Relaxed surfaces of Ta2Ge (Pnma)

Miller indices refer to the conventional cell with roughly a = 6.8 Å, b = 3.5 Å, c = 8.5 Å. A slab's termination, or an adsorbate's site, needn't be the most stable one. Unless it was free, the lattice is the bulk crystal's, which may come from another functional.

A (210) slab with CO added as an adsorbate (CGe12OTa24), relaxed in RPBE with the first 18 atoms held:
38
Lattice="8.5417 0 0 0 9.9 0 0 0 21.0841" pbc="T T F"
Ge 0.963 0.446 6.129
Ge 3.308 5.396 6.129
Ta 2.619 2.803 6.693
Ta 1.652 7.753 6.693
Ta 3.566 0.012 6.869
Ta 8.003 2.499 6.924
Ta 0.705 4.962 6.869
Ta 4.81 7.449 6.924
Ge 5.397 1.903 6.997
Ge 7.416 6.853 6.997
Ta 5.778 4.601 7.241
Ta 7.035 9.551 7.241
Ge 1.091 3.027 8.826
Ge 3.179 7.977 8.826
Ta 1.576 0.335 8.983
Ta 2.695 5.285 8.983
Ta 3.693 2.532 9.256
Ta 0.578 7.482 9.256
Ta 4.84 0.026 9.35
Ta 7.98 4.973 9.291
Ta 7.017 2.215 9.617
Ta 5.823 7.137 9.63
Ge 5.378 4.45 9.774
Ge 7.433 9.407 9.756
Ta 1.406 2.863 11.337
Ta 2.797 7.817 11.346
Ta 0.539 0.032 11.637
Ge 3.122 0.629 11.605
Ge 1.121 5.579 11.569
Ta 3.738 5.037 11.675
Ta 7.845 7.483 11.714
Ta 4.936 2.495 11.755
Ta 5.944 9.702 11.905
Ta 6.907 4.694 11.964
Ge 7.566 2.04 12.449
Ge 5.259 7.139 12.487
C 5.351 4.295 13.181
O 4.246 3.785 13.618

A (210) slab with OH added as an adsorbate (Ge12HOTa24), relaxed in RPBE with the first 18 atoms held:
38
Lattice="8.5417 0 0 0 9.9 0 0 0 21.0841" pbc="T T F"
Ge 0.963 0.446 6.129
Ge 3.308 5.396 6.129
Ta 2.619 2.803 6.693
Ta 1.652 7.753 6.693
Ta 3.566 0.012 6.869
Ta 8.003 2.499 6.924
Ta 0.705 4.962 6.869
Ta 4.81 7.449 6.924
Ge 5.397 1.903 6.997
Ge 7.416 6.853 6.997
Ta 5.778 4.601 7.241
Ta 7.035 9.551 7.241
Ge 1.091 3.027 8.826
Ge 3.179 7.977 8.826
Ta 1.576 0.335 8.983
Ta 2.695 5.285 8.983
Ta 3.693 2.532 9.256
Ta 0.578 7.482 9.256
Ta 4.851 0.028 9.328
Ta 7.962 4.965 9.32
Ta 6.984 2.216 9.593
Ta 5.843 7.164 9.61
Ge 5.358 4.472 9.761
Ge 7.446 9.419 9.757
Ta 2.784 7.834 11.337
Ta 1.467 2.854 11.367
Ge 1.116 5.616 11.481
Ta 0.532 0.077 11.65
Ge 3.151 0.588 11.564
Ta 4.945 2.526 11.748
Ta 3.761 5.066 11.674
Ta 7.845 7.5 11.721
Ta 6.881 4.719 11.877
Ta 5.921 9.674 11.887
Ge 7.542 2.117 12.451
Ge 5.261 7.075 12.473
O 3.1 3.399 12.904
H 2.951 3.411 13.863

A (210) slab with OH added as an adsorbate (Ge12HOTa24), relaxed in RPBE with the first 18 atoms held:
38
Lattice="8.5417 0 0 0 9.9 0 0 0 21.0841" pbc="T T F"
Ge 0.963 0.446 6.129
Ge 3.308 5.396 6.129
Ta 2.619 2.803 6.693
Ta 1.652 7.753 6.693
Ta 3.566 0.012 6.869
Ta 8.003 2.499 6.924
Ta 0.705 4.962 6.869
Ta 4.81 7.449 6.924
Ge 5.397 1.903 6.997
Ge 7.416 6.853 6.997
Ta 5.778 4.601 7.241
Ta 7.035 9.551 7.241
Ge 1.091 3.027 8.826
Ge 3.179 7.977 8.826
Ta 1.576 0.335 8.983
Ta 2.695 5.285 8.983
Ta 3.693 2.532 9.256
Ta 0.578 7.482 9.256
Ta 4.857 0.024 9.346
Ta 7.961 4.97 9.328
Ta 6.974 2.21 9.611
Ta 5.844 7.164 9.609
Ge 5.361 4.456 9.778
Ge 7.442 9.414 9.773
Ge 3.049 0.683 11.342
Ta 1.539 2.941 11.325
Ta 2.741 7.863 11.335
Ge 1.142 5.616 11.578
Ta 0.524 0.038 11.677
Ta 3.735 4.971 11.682
Ta 7.839 7.479 11.732
Ta 5.005 2.493 11.843
Ta 6.901 4.693 11.889
Ta 5.959 9.696 11.971
Ge 7.718 2.186 12.425
Ge 5.223 7.059 12.454
O 5.094 1.032 13.5
H 4.258 0.715 13.885

A (210) slab with OH added as an adsorbate (Ge12HOTa24), relaxed in RPBE with the first 18 atoms held:
38
Lattice="8.5417 0 0 0 9.9 0 0 0 21.0841" pbc="T T F"
Ge 0.963 0.446 6.129
Ge 3.308 5.396 6.129
Ta 2.619 2.803 6.693
Ta 1.652 7.753 6.693
Ta 3.566 0.012 6.869
Ta 8.003 2.499 6.924
Ta 0.705 4.962 6.869
Ta 4.81 7.449 6.924
Ge 5.397 1.903 6.997
Ge 7.416 6.853 6.997
Ta 5.778 4.601 7.241
Ta 7.035 9.551 7.241
Ge 1.091 3.027 8.826
Ge 3.179 7.977 8.826
Ta 1.576 0.335 8.983
Ta 2.695 5.285 8.983
Ta 3.693 2.532 9.256
Ta 0.578 7.482 9.256
Ta 4.853 0.025 9.323
Ta 7.938 4.961 9.326
Ta 6.95 2.252 9.586
Ta 5.863 7.174 9.583
Ge 5.277 4.531 9.834
Ge 7.46 9.438 9.755
Ta 1.458 2.855 11.329
Ta 2.796 7.846 11.339
Ge 1.186 5.577 11.455
Ge 3.155 0.629 11.618
Ta 0.561 0.014 11.656
Ta 5.006 2.482 11.705
Ta 7.883 7.463 11.712
Ta 6.935 4.682 11.867
Ta 5.93 9.632 11.875
Ta 3.723 4.91 12.126
Ge 7.584 2.072 12.448
Ge 5.292 7.072 12.424
O 3.436 4.615 14
H 2.759 4.188 14.541
